Relaxed crystal structures

BiCu2InTe4 (R-3m), relaxed in r2SCAN+rVV10:
{"group": "R-3m", "cell": {"a": 4.147, "c": 40.901}, "sites": [["Bi", "3a", 0, 0, 0], ["Cu", "6c", 0, 0, 0.2467], ["In", "3b", 0, 0, 0.5], ["Te", "6c", 0, 0, 0.1212], ["Te", "6c", 0, 0, 0.3828]]}

BiCu2InTe4 (Pm), relaxed in r2SCAN+rVV10:
{"group": "Pm", "cell": {"a": 7.604, "b": 4.39, "c": 14.382, "beta": 100.04}, "sites": [["Te", "1a", 0, 0, 0.004], ["Te", "1b", 0.4958, 0.5, 0.9969], ["Bi", "1a", 0.3806, 0, 0.1229], ["Bi", "1b", 0.8611, 0.5, 0.1229], ["Te", "1a", 0.7521, 0, 0.2645], ["Te", "1b", 0.2506, 0.5, 0.2632], ["Cu", "1a", 0.1087, 0, 0.3183], ["Cu", "1b", 0.5966, 0.5, 0.318], ["Te", "1a", 0.1359, 0, 0.4965], ["Te", "1b", 0.6872, 0.5, 0.4975], ["In", "1a", 0.5007, 0, 0.5559], ["Cu", "1b", 0.0285, 0.5, 0.558], ["Te", "1a", 0.5609, 0, 0.7583], ["Te", "1b", 0.1069, 0.5, 0.7398], ["In", "1a", 0.9317, 0, 0.8023], ["Cu", "1b", 0.4403, 0.5, 0.8135]]}

BiCu2InTe4 (R-3m), relaxed in r2SCAN+rVV10:
{"group": "R-3m", "cell": {"a": 4.374, "c": 85.709}, "sites": [["Te", "3a", 0, 0, 0], ["Te", "3b", 0, 0, 0.5], ["Cu", "6c", 0, 0, 0.0326], ["Cu", "6c", 0, 0, 0.6732], ["Te", "6c", 0, 0, 0.7055], ["In", "6c", 0, 0, 0.7376], ["Te", "6c", 0, 0, 0.4196], ["Te", "6c", 0, 0, 0.1228], ["Bi", "6c", 0, 0, 0.8095]]}

CuInTe2 (P-3m1), no spin, relaxed in r2SCAN+rVV10:
{"group": "P-3m1", "cell": {"a": 4.356, "c": 14.787}, "sites": [["Te", "2d", "1/3", "2/3", 0.1097], ["Cu", "2d", "1/3", "2/3", 0.9083], ["In", "2d", "1/3", "2/3", 0.297], ["Te", "2d", "1/3", "2/3", 0.6123]]}

BiCu2InTe4 (I-4), relaxed in r2SCAN+rVV10:
{"group": "I-4", "cell": {"a": 6.357, "c": 12.501}, "sites": [["Cu", "2a", 0, 0, 0], ["Cu", "2c", 0, 0.5, 0.25], ["Bi", "2b", 0.5, 0.5, 0], ["In", "2d", 0.5, 0, 0.25], ["Te", "8g", 0.2004, 0.2337, 0.1317]]}

BiCu2InTe4 (Pnma), relaxed in r2SCAN+rVV10:
{"group": "Pnma", "cell": {"a": 7.109, "b": 4.376, "c": 30.687}, "sites": [["Bi", "4c", 0.2297, 0.25, 0.0265], ["Te", "4c", 0.6277, 0.25, 0.0508], ["Cu", "4c", 0.7428, 0.75, 0.0867], ["Te", "4c", 0.1029, 0.75, 0.0886], ["Cu", "4c", 0.2365, 0.75, 0.1667], ["Te", "4c", 0.5959, 0.75, 0.1637], ["Te", "4c", 0.1257, 0.25, 0.2013], ["In", "4c", 0.7336, 0.25, 0.211]]}

BiCu2InTe4 (P1), relaxed in r2SCAN+rVV10:
{"group": "P1", "cell": {"a": 7.54, "b": 4.375, "c": 57, "alpha": 90.39, "beta": 89.7, "gamma": 90.25}, "sites": [["Te", "1a", 0.985, 0, 0], ["Te", "1a", 0.5285, 0.4978, 0.9994], ["In", "1a", 0.3389, -0.001, 0.0189], ["Cu", "1a", 0.8524, 0.501, 0.0183], ["Te", "1a", 0.3174, 0.0039, 0.0679], ["Te", "1a", 0.8642, 0.5033, 0.063], ["In", "1a", 0.6751, 0.0037, 0.081], ["Cu", "1a", 0.1733, 0.5042, 0.0815], ["Te", "1a", 0.6511, 0.008, 0.1303], ["Te", "1a", 0.1947, 0.5073, 0.1265], ["In", "1a", 0.006, 0.0077, 0.1445], ["Cu", "1a", 0.5068, 0.5083, 0.1442], ["Te", "1a", 0.9831, 0.0122, 0.1937], ["Te", "1a", 0.5276, 0.5114, 0.1893], ["In", "1a", 0.3394, 0.0118, 0.2074], ["Cu", "1a", 0.8381, 0.5125, 0.2075], ["Te", "1a", 0.3157, 0.0161, 0.2567], ["Te", "1a", 0.8593, 0.5158, 0.2525], ["In", "1a", 0.6712, 0.0162, 0.2707], ["Cu", "1a", 0.1707, 0.5163, 0.2704], ["Te", "1a", 0.6478, 0.021, 0.3199], ["Te", "1a", 0.1921, 0.5193, 0.3155], ["In", "1a", 0.004, 0.0197, 0.3336], ["Cu", "1a", 0.5027, 0.5213, 0.3337], ["Te", "1a", 0.9804, 0.0228, 0.3828], ["Te", "1a", 0.5233, 0.5257, 0.3787], ["In", "1a", 0.3357, 0.0263, 0.397], ["Cu", "1a", 0.835, 0.5229, 0.3965], ["Te", "1a", 0.3122, 0.0246, 0.4463], ["Te", "1a", 0.858, 0.5135, 0.4414], ["In", "1a", 0.669, 0.0103, 0.4595], ["Cu", "1a", 0.1694, 0.5233, 0.4599], ["Te", "1a", 0.6512, 0.1387, 0.5082], ["Te", "1a", 0.1272, 0.6162, 0.5046], ["Cu", "1a", 0.9781, 0.1046, 0.5269], ["Cu", "1a", 0.4702, 0.6319, 0.5237], ["Cu", "1a", 0.3045, 0.1209, 0.5158], ["Cu", "1a", 0.6991, 0.9293, 0.5511], ["Cu", "1a", 0.1955, 0.4545, 0.5496], ["Cu", "1a", 0.3603, 0.9579, 0.5584], ["Cu", "1a", 0.8606, 0.4388, 0.5598], ["Te", "1a", 0.0268, -0.059, 0.5724], ["Te", "1a", 0.5246, 0.4578, 0.5715], ["Te", "1a", 0.6818, -0.023, 0.6276], ["Te", "1a", 0.1822, 0.4763, 0.6277], ["Bi", "1a", 0.0144, -0.0214, 0.6579], ["Bi", "1a", 0.5147, 0.479, 0.6579], ["Te", "1a", 0.347, -0.0189, 0.6939], ["Te", "1a", 0.8471, 0.4808, 0.6939], ["Bi", "1a", 0.6794, -0.017, 0.7299], ["Bi", "1a", 0.1795, 0.483, 0.7299], ["Te", "1a", 0.0122, -0.015, 0.7602], ["Te", "1a", 0.5121, 0.485, 0.7602], ["Te", "1a", 0.346, -0.0118, 0.8128], ["Te", "1a", 0.8458, 0.488, 0.8129], ["Bi", "1a", 0.6795, -0.0101, 0.8431], ["Bi", "1a", 0.1778, 0.4901, 0.8431], ["Te", "1a", 0.0111, -0.0079, 0.879], ["Te", "1a", 0.5111, 0.4921, 0.8794], ["Bi", "1a", 0.3473, -0.0059, 0.9151], ["Bi", "1a", 0.8407, 0.4944, 0.915], ["Te", "1a", 0.6766, -0.0039, 0.9455], ["Te", "1a", 0.1762, 0.496, 0.9454], ["Cu", "1a", 0.1681, 0.5009, 0.9919]]}

BiCu2InTe4 (C2/m), relaxed in r2SCAN+rVV10:
{"group": "C2/m", "cell": {"a": 7.54, "b": 4.344, "c": 57.73, "beta": 92.04}, "sites": [["Bi", "4i", 0.0994, 0, 0.2459], ["Bi", "4i", 0.2152, 0, 0.6829], ["Cu", "4i", 0.0606, 0, 0.0209], ["Cu", "4i", 0.1387, 0, 0.3932], ["Cu", "4i", 0.2757, 0, 0.9881], ["Cu", "4i", 0.3914, 0, 0.0812], ["In", "4i", 0.2643, 0, 0.8641], ["In", "4i", 0.4866, 0, 0.4484], ["Te", "4i", 0.0752, 0, 0.1591], ["Te", "4i", 0.1262, 0, 0.3474], ["Te", "4i", 0.1741, 0, 0.5285], ["Te", "4i", 0.2419, 0, 0.784], ["Te", "4i", 0.2737, 0, 0.9115], ["Te", "4i", 0.4001, 0, 0.0347], ["Te", "4i", 0.4421, 0, 0.2817], ["Te", "4i", 0.4738, 0, 0.4011]]}
